Relaxed point defects in Cu2ZnGeS4 (I-42m)

Each is one defect in a periodic cell, named by the atoms that it adds and removes. Nearby atoms may have rearranged, and its site needn't be the most stable one. Unless it was free, the lattice is the bulk crystal's, which may come from another functional.

One interstitial H atom (Cu12Ge6HS24Zn6, charge +1), loosely relaxed in r2SCAN:
49
Lattice="2.6403 -7.9208 -5.3127 2.6403 7.9208 -5.3127 7.9208 -2.6403 5.3127" pbc="T T T"
Cu 5.287 -2.641 -7.977
Cu 7.948 -0.034 -7.904
Cu 4.856 2.987 -7.555
S 4.001 -4.011 -6.694
S 6.547 -1.289 -6.65
S 3.936 1.216 -6.636
Ge 5.39 -5.207 -5.416
Zn 2.683 -2.604 -5.338
Zn 7.945 -2.625 -5.31
Ge 5.302 0.01 -5.291
Ge 10.552 -0.019 -5.317
Zn 7.943 2.633 -5.28
Ge 5.287 5.306 -5.27
S 4.145 -6.716 -4.115
S 6.584 -3.995 -3.955
S 11.84 -4.017 -3.966
S 4.022 -1.285 -3.96
S 9.287 -1.277 -3.952
S 4.006 3.999 -3.96
S 6.581 1.285 -3.948
H 3.324 -5.747 -3.543
Cu 7.931 -5.291 -2.668
Cu 5.289 -2.652 -2.667
Cu 10.533 -2.684 -2.692
Cu 2.652 -0.011 -2.674
Cu 5.295 2.643 -2.666
Cu 7.932 5.263 -2.659
Cu 7.924 -0.009 -2.647
S 9.195 -9.194 -1.367
S 9.195 -3.937 -1.353
S 1.386 -1.377 -1.363
S 6.652 -1.388 -1.357
S 3.949 1.337 -1.382
S 9.195 1.36 -1.354
S 6.64 3.92 -1.352
S 6.653 -6.636 -1.341
S 3.938 -3.892 -1.307
Zn 10.47 5.18 -0.104
Ge 7.934 -2.649 0.004
Zn 5.318 -0.019 -0.009
Zn 10.53 0.009 0.018
Ge 7.911 2.633 -0.012
S 9.226 -6.626 1.302
S 6.644 1.353 1.342
S 6.663 -3.928 1.364
S 9.207 -1.369 1.361
S 3.945 -1.343 1.369
Cu 7.918 -0.009 2.636
Cu 7.952 -5.31 2.658

One interstitial H atom (Cu12Ge6HS24Zn6, charge -1), loosely relaxed in r2SCAN:
49
Lattice="2.6403 -7.9208 -5.3127 2.6403 7.9208 -5.3127 7.9208 -2.6403 5.3127" pbc="T T T"
Cu 5.292 -2.689 -8.001
Cu 5.248 2.567 -8.008
Cu 7.875 0.073 -7.856
S 6.54 -1.299 -6.686
S 3.97 1.231 -6.688
S 3.999 -4.005 -6.647
Zn 7.91 -2.661 -5.35
Ge 5.283 -5.302 -5.316
Ge 5.256 -0.017 -5.324
Ge 10.568 0.001 -5.285
Zn 7.816 2.709 -5.326
S 4.027 -6.596 -3.964
S 6.571 -4.013 -3.979
S 11.88 -3.978 -3.965
S 3.985 -1.294 -3.958
S 9.263 -1.305 -3.978
S 6.534 1.265 -3.971
S 3.918 3.925 -4.023
H 7.851 -7.989 -2.872
Cu 7.926 -5.29 -2.654
Cu 5.227 -2.706 -2.662
Cu 10.532 -2.684 -2.678
Cu 2.58 -0.043 -2.658
Cu 7.893 -0.021 -2.687
Cu 5.235 2.646 -2.707
Cu 10.509 2.612 -2.725
Cu 8.016 5.235 -2.558
S 3.847 -3.989 -1.41
S 1.295 -1.43 -1.414
S 6.613 -1.397 -1.397
S 3.888 1.345 -1.387
S 9.171 1.347 -1.389
S 6.629 3.91 -1.396
S 9.181 -3.927 -1.335
S 9.289 -9.202 -1.242
S 6.636 -6.564 -1.237
Zn 5.367 0.092 -0.1
Zn 10.549 -5.291 0.014
Ge 7.877 -2.646 -0.002
Zn 0.112 -0.068 -0.015
Zn 10.532 -0.027 -0.026
Ge 7.981 2.698 -0.04
Ge 2.734 -2.541 0.11
S 6.592 -3.919 1.333
S 9.169 -1.374 1.326
S 6.719 1.44 1.307
S 9.204 -6.653 1.368
S 4.381 -0.903 1.727
Cu 7.923 0.007 2.653

One interstitial H atom (Cu12Ge6HS24Zn6, atomic moments summing to 0.8 μB), relaxed in r2SCAN:
49
Lattice="2.6403 -7.9208 -5.3127 2.6403 7.9208 -5.3127 7.9208 -2.6403 5.3127" pbc="T T T"
Zn 5.289 0.016 -10.6
Cu 5.28 -2.655 -7.96
Cu 5.183 2.877 -7.763
S 3.992 -4.02 -6.669
S 6.564 -1.285 -6.674
S 3.99 1.226 -6.652
H 4.387 3.94 -6.678
Ge 5.163 5.082 -5.489
Zn 7.966 -2.644 -5.363
Ge 5.258 -5.273 -5.286
Ge 5.304 -0.015 -5.31
Zn 2.645 2.632 -5.288
S 6.62 -4.003 -4.003
S 11.85 -4.017 -3.963
S 4.011 -1.283 -3.964
S 9.291 -1.281 -3.977
S 6.573 1.281 -3.963
S 3.922 -6.474 -3.891
S 3.98 3.944 -3.903
Cu 5.239 -7.951 -2.752
Cu 7.933 -5.304 -2.666
Cu 10.557 -2.659 -2.682
Cu 5.404 -2.592 -2.726
Cu 2.658 0.014 -2.669
Cu 7.95 0.014 -2.665
Cu 5.269 2.594 -2.621
S 9.191 -9.237 -1.368
S 6.644 -6.702 -1.403
S 4.198 -3.9 -1.358
S 9.185 -3.919 -1.368
S 1.342 -1.299 -1.372
S 6.663 3.89 -1.376
S 6.67 -1.327 -1.347
S 3.895 1.348 -1.304
S 9.216 1.364 -1.344
Ge 7.924 -7.944 -0.04
Zn 5.375 -5.355 0.018
Zn 10.573 -5.256 -0.035
Ge 7.918 -2.639 -0.008
Zn 5.221 -0.069 0.046
Ge 7.917 2.623 -0.002
S 9.171 -6.597 1.286
S 6.637 -3.908 1.344
S 3.815 -1.446 1.266
S 9.204 -1.371 1.344
S 6.637 1.329 1.339
Cu 5.228 -2.621 2.596
Cu 7.909 -5.236 2.671
Cu 7.912 -0.023 2.653
